Relaxed surfaces of Sr4CaO5 (I4/m)

Miller indices refer to the conventional cell with roughly a = 8.1 Å, c = 5.1 Å. A slab's termination, or an adsorbate's site, needn't be the most stable one. Unless it was free, the lattice is the bulk crystal's, which may come from another functional.

A (110) slab (2 Ca, 10 O and 8 Sr atoms), relaxed in r2SCAN:
20
Lattice="5.1006 0 0 2.5503 5.6883 0 0 0 25.6201" pbc="T T F"
Sr 5.101 1.285 7.782
O 2.55 1.209 7.927
Sr 2.55 3.37 8.926
O 5.101 3.375 8.946
Ca 5.101 5.636 9.84
O 5.101 0.021 9.854
O 2.55 2.228 11.114
Sr 5.101 2.242 11.14
O 5.101 4.592 12.144
Sr 2.55 4.579 12.232
Sr 2.55 1.109 13.388
O 5.101 1.096 13.476
Sr 5.101 3.446 14.48
O 2.55 3.46 14.506
Ca 5.101 0.052 15.78
O 5.101 5.668 15.766
Sr 2.55 2.319 16.694
O 5.101 2.313 16.674
O 2.55 4.479 17.693
Sr 5.101 4.403 17.838

A (110) slab with F added as an adsorbate (2 Ca, 1 F, 10 O and 8 Sr atoms, net moment 1 μB), relaxed in r2SCAN with the first 12 atoms held:
21
Lattice="5.1006 0 0 2.5503 5.6883 0 0 0 25.6201" pbc="T T F"
Sr 5.101 1.285 6.532
O 2.55 1.209 6.677
Sr 2.55 3.37 7.676
O 5.101 3.375 7.696
O 5.101 0.021 8.604
Ca 5.101 5.636 8.59
O 2.55 2.228 9.864
Sr 5.101 2.242 9.89
O 5.101 4.592 10.894
Sr 2.55 4.579 10.982
Sr 2.55 1.109 12.138
O 5.101 1.096 12.226
Sr 5.101 3.418 13.298
O 2.552 3.488 13.269
Ca 5.1 0.03 14.402
O 5.107 5.636 14.472
O 5.099 2.207 15.375
Sr 2.549 2.095 15.638
O 2.548 4.41 16.345
Sr 5.097 4.396 16.749
F 2.548 0.835 17.605

A (110) slab (2 Ca, 10 O and 8 Sr atoms), relaxed in HSE06+D4 with the first 12 atoms held:
20
Lattice="5.1006 0 0 2.5503 5.6883 0 0 0 25.6201" pbc="T T F"
Sr 5.101 1.285 6.532
O 2.55 1.209 6.677
Sr 2.55 3.37 7.676
O 5.101 3.375 7.696
O 5.101 0.021 8.604
Ca 5.101 5.636 8.59
O 2.55 2.228 9.864
Sr 5.101 2.242 9.89
O 5.101 4.592 10.894
Sr 2.55 4.579 10.982
Sr 2.55 1.109 12.138
O 5.101 1.096 12.226
Sr 5.101 3.444 13.204
O 2.55 3.454 13.226
Ca 5.101 0.06 14.502
O 5.101 5.673 14.488
Sr 2.55 2.329 15.405
O 5.101 2.32 15.387
O 2.55 4.476 16.394
Sr 5.101 4.401 16.532

A (110) slab with F added as an adsorbate (2 Ca, 1 F, 10 O and 8 Sr atoms, net moment 1 μB), relaxed in HSE06+D4 with the first 12 atoms held:
21
Lattice="5.1006 0 0 2.5503 5.6883 0 0 0 25.6201" pbc="T T F"
Sr 5.101 1.285 6.532
O 2.55 1.209 6.677
Sr 2.55 3.37 7.676
O 5.101 3.375 7.696
O 5.101 0.021 8.604
Ca 5.101 5.636 8.59
O 2.55 2.228 9.864
Sr 5.101 2.242 9.89
O 5.101 4.592 10.894
Sr 2.55 4.579 10.982
Sr 2.55 1.109 12.138
O 5.101 1.096 12.226
Sr 5.1 3.425 13.27
O 2.55 3.507 13.282
Ca 5.101 0.063 14.347
O 5.098 5.628 14.451
O 5.099 2.226 15.352
Sr 2.548 2.056 15.599
O 2.548 4.418 16.337
Sr 5.098 4.358 16.659
F 2.542 0.781 17.559
